Relaxed structures from a DFT study of the reaction Si-O + HBr → Si-Br + H-O of one molecule with one Si-O bond in organosilicate glass (SiCOH) with two methyl groups to three Si (modelled as Si27C18O45H54)

They can include metastable forms, forms that only their symmetry keeps from distorting, and reference structures, such as a clean host or a free molecule. Many lattices were held, and may come from another functional. Learned potentials proposed many of the starting structures, and made any amorphous part.

A cell of the film after the reaction (1 Br, 18 C, 55 H, 45 O and 27 Si atoms), relaxed in r2SCAN+rVV10:
146
Lattice="12.0142 -0.9735 0.2358 -0.9962 12.2226 0.3549 0.2379 0.334 12.0871" pbc="T T T"
H 5.875 2.748 0.403
Si 1.993 6.236 0.397
H 3.761 2.125 0.57
H 1.988 2.224 0.622
H 0.696 10.178 0.557
H 7.513 2.25 0.834
H 10.121 9.522 1.085
C 1.625 10.121 1.129
Si 11.069 5.221 1.205
O 4.217 8.964 1.221
H 9.213 11.012 1.333
H 1.966 11.142 1.331
O 7.72 5.924 1.585
H 11.274 7.591 1.836
C 9.879 10.297 1.82
O 10.789 3.846 2.03
O 2.257 6.296 1.993
H 0.124 1.949 2.131
H 1.405 9.635 2.086
H 10.798 10.824 2.091
C 11.2 6.639 2.369
H 3.389 3.245 2.478
H 10.385 0.991 2.555
O 5.75 7.36 2.593
H 4.529 4.588 2.678
Si 4.822 8.68 2.677
Si 7.294 6.915 2.771
H 0.043 7.527 2.809
O 8.223 8.231 2.84
C 11.327 1.272 3.039
H 7.816 3.617 3.018
H 10.304 6.673 2.992
C 3.661 4.086 3.121
O 5.669 9.982 3.103
H 8.002 1.873 3.295
Si 2.287 5.299 3.293
Si 9.064 9.556 3.289
Si 11.343 3.085 3.367
O 0.83 4.605 3.453
O 3.635 8.45 3.749
C 7.742 2.825 3.77
H 6.144 0.219 4.035
H 11.408 0.695 3.964
O 8.031 10.609 4.003
H 6.698 2.764 4.094
H 3.961 3.686 4.093
O 7.439 6.034 4.106
H 2.253 10.605 4.098
H 1.629 1.657 4.362
O 10.179 9.124 4.392
Si 6.478 10.403 4.46
O 10.381 3.446 4.626
O 2.539 6.231 4.601
C 6.68 -0.327 4.818
H 0.921 11.552 4.791
C 1.81 10.961 5.032
Si 3.361 7.534 5.069
H 1.926 3.166 5.233
Si 8.871 3.175 5.184
H 7.378 0.358 5.301
C 1.909 2.077 5.331
O 9.68 6.698 5.341
Si 8.216 6.032 5.524
O 0.004 8.822 5.536
O 6.419 9.139 5.485
H 2.533 11.623 5.517
H 2.926 1.747 5.564
Si 10.432 8.106 5.622
O 4.779 7.09 5.716
H 4.951 11.579 5.924
O 8.39 4.508 6.004
O 2.518 8.412 6.125
Si 1.35 9.546 6.12
O 8.839 1.951 6.242
H 5.062 4.342 6.427
Si 6.03 7.878 6.412
O 7.31 6.892 6.543
H 8.376 10.958 6.515
O 11.258 1.094 6.598
H 1.073 5.381 6.595
Si 0.773 1.653 6.71
H 5.813 2.816 6.932
O 9.828 8.737 6.975
Si 9.733 0.957 7.169
H 4.086 3.098 7.234
C 5.072 3.574 7.208
H 2.719 5.136 7.196
O -0.209 12.283 7.381
C 1.684 5.314 7.502
C 8.144 11.452 7.461
O 1.102 10.036 7.654
H 7.071 11.366 7.66
O 5.584 8.361 7.879
O 1.265 2.494 8.02
H 1.662 6.288 8.001
H 11.291 6.359 8.203
H 8.659 10.893 8.246
H 9.613 5.875 8.474
Si 0.19 11.13 8.462
Si 1.051 4.01 8.618
Si 9.854 8.322 8.557
O 9.656 1.413 8.726
O 5.732 5.906 8.74
Si 5.511 4.305 8.846
C 10.392 6.58 8.788
O 11.479 3.267 9.106
O 8.366 8.588 9.14
H 2.896 0.27 9.246
Si 5.265 7.394 9.158
O 10.879 9.39 9.26
O 6.883 3.626 9.384
O 3.681 7.312 9.429
Si 10.349 2.366 9.845
H 10.626 6.359 9.835
H 1.27 0.494 9.89
C 0.984 11.966 9.883
O 4.388 3.999 9.981
O 1.752 4.022 10.077
H 3.269 7.753 10.186
O 9.257 3.378 10.45
O 6.126 7.973 10.407
H 6.993 11.052 10.44
Si 7.593 8.672 10.566
Br 3.944 10.548 10.57
H 1.215 11.286 10.7
Si 7.723 3.739 10.764
H 11.708 0.584 10.94
Si 3.105 4.031 10.951
C 11.008 1.367 11.246
O 7.702 5.297 11.247
C 7.514 10.409 11.155
H 8.538 10.786 11.258
H 3.028 1.646 11.424
O 8.471 7.802 11.634
H 6.827 1.649 11.727
H 10.168 0.887 11.762
O 3.126 5.407 11.836
O 2.645 8.03 11.866
H 11.513 2.022 11.964
C 3.098 2.546 12.044
C 7.04 2.659 12.092
H 7.008 10.493 12.123
O 10.106 5.806 12.233
O 0.662 6.335 12.185
Si 8.564 6.286 12.172
Si 3.176 9.494 12.358

A cell of the film after the gas was taken out (18 C, 54 H, 45 O and 27 Si atoms), relaxed in r2SCAN+rVV10:
144
Lattice="12.0142 -0.9735 0.2358 -0.9962 12.2226 0.3549 0.2379 0.334 12.0871" pbc="T T T"
H 6.104 2.731 0.311
H 1.129 8.82 0.31
O 0.556 6.061 0.361
H 3.58 1.592 0.589
Si 2.047 5.481 0.6
H 7.775 2.443 0.826
O 4.136 8.732 0.976
H 10.019 9.672 1.437
Si 11.228 5.384 1.465
H 9.277 11.265 1.641
O 7.977 5.979 1.845
H -0.446 8.695 1.987
O 2.32 5.343 2.183
C 9.788 10.456 2.167
O 10.79 4.03 2.254
H 11.425 0.979 2.444
O 5.793 7.307 2.444
C -0.547 7.711 2.453
Si 4.65 8.45 2.469
H 10.731 10.858 2.548
H 9.701 1.306 2.617
Si 7.297 6.97 2.912
H 1.572 9.746 2.958
C 10.667 1.369 3.13
H 0.34 7.531 3.071
O 8.141 8.332 3.055
O 5.226 9.83 3.086
H 3.365 2.7 3.373
H 7.387 3.642 3.401
H 10.609 6.769 3.369
O 3.441 7.932 3.407
Si 8.762 9.758 3.525
H 0.767 11.236 3.478
Si 11.041 3.113 3.579
H 7.654 1.919 3.732
Si 2.093 4.793 3.696
C 1.531 10.502 3.747
O 0.574 4.248 3.826
H 2.499 11.014 3.759
H 5.767 0.275 3.926
H 10.628 0.719 4.009
H 4.363 4.04 3.963
O 7.525 10.737 3.962
H 1.083 1.968 4.135
C 3.389 3.546 4.066
C 7.407 2.882 4.189
O 7.271 6.171 4.309
Si 5.997 10.38 4.414
H 0.619 0.312 4.556
H 6.4 2.801 4.611
O 2.258 6.038 4.739
O 10.092 3.618 4.796
O 9.675 9.507 4.845
H 2.267 0.871 4.876
C 1.218 1.175 4.868
Si 3.1 7.399 4.899
H 3.308 3.169 5.088
C 5.097 11.833 5.087
H 6.706 0.191 5.426
O -0.293 9.026 5.407
Si 1.179 9.717 5.379
Si 8.644 3.322 5.484
O 6.075 9.178 5.52
H 4.206 11.493 5.628
O 9.342 7.014 5.721
O 2.249 8.526 5.673
Si 7.95 6.202 5.779
O 4.451 7.131 5.756
Si 10.166 8.391 5.904
O 8.202 4.692 6.266
Si 0.636 1.656 6.543
Si 5.643 7.959 6.488
O 8.74 2.136 6.579
O 1.287 10.799 6.576
H 7.782 11.205 6.568
O 11.046 0.904 6.729
O 6.899 6.963 6.748
H 4.99 4.851 6.764
O 1.345 3.022 7.091
H 5.731 3.308 7.209
H 1.212 6.14 7.303
Si 9.56 0.979 7.382
O 9.972 8.989 7.386
H 4.005 3.578 7.497
C 4.99 4.055 7.515
O 0.979 0.445 7.581
C 7.731 11.573 7.597
H 2.862 5.723 7.769
O 5.195 8.486 7.947
H 6.682 11.602 7.91
H 4.016 0.213 8.055
C 1.818 5.679 8.09
Si 0.89 11.324 8.07
H 8.257 10.841 8.218
H 11.13 6.3 8.294
Si 1.224 3.97 8.417
O -0.011 10.196 8.827
Si 10.507 8.594 8.884
O 9.66 1.385 8.954
H 1.712 6.288 8.997
H 9.527 6.35 9.028
C 2.449 11.683 8.968
O 11.682 3.081 9.102
C 10.54 6.768 9.089
H 3.075 10.791 9.074
Si 5.444 4.654 9.205
O 5.364 6.27 9.359
Si 5.564 7.863 9.412
O 6.945 4.121 9.52
O 2.068 3.235 9.607
O 7.088 8.248 9.781
Si 10.439 2.44 9.92
O 9.498 9.332 9.923
H 10.969 6.458 10.047
H 2.244 12.091 9.96
O 9.429 3.653 10.288
O 4.472 4.036 10.355
O 4.566 8.55 10.481
H 1.493 9.07 10.636
H 7.125 11.24 10.611
Si 7.938 4.017 10.796
Si 8.139 9.019 10.757
Si 3.078 3.392 10.866
H 4.074 1.153 11.111
H 11.629 0.716 11.206
C 11.009 1.586 11.448
O 7.977 5.511 11.439
C 7.437 10.578 11.425
C 2.029 9.348 11.548
H 2.219 10.425 11.516
H 7.296 1.785 11.627
C 3.378 1.77 11.686
H 2.446 1.21 11.817
Si 3.598 8.427 11.775
H 10.151 1.243 12.037
C 7.343 2.797 12.045
O 2.409 4.383 11.972
O 8.546 8.02 11.98
H 8.189 11.111 12.014
H 11.596 2.268 12.074
O 3.352 6.842 12.051
H 6.569 10.383 12.064
O 10.344 6.111 12.448
Si 8.775 6.487 12.422
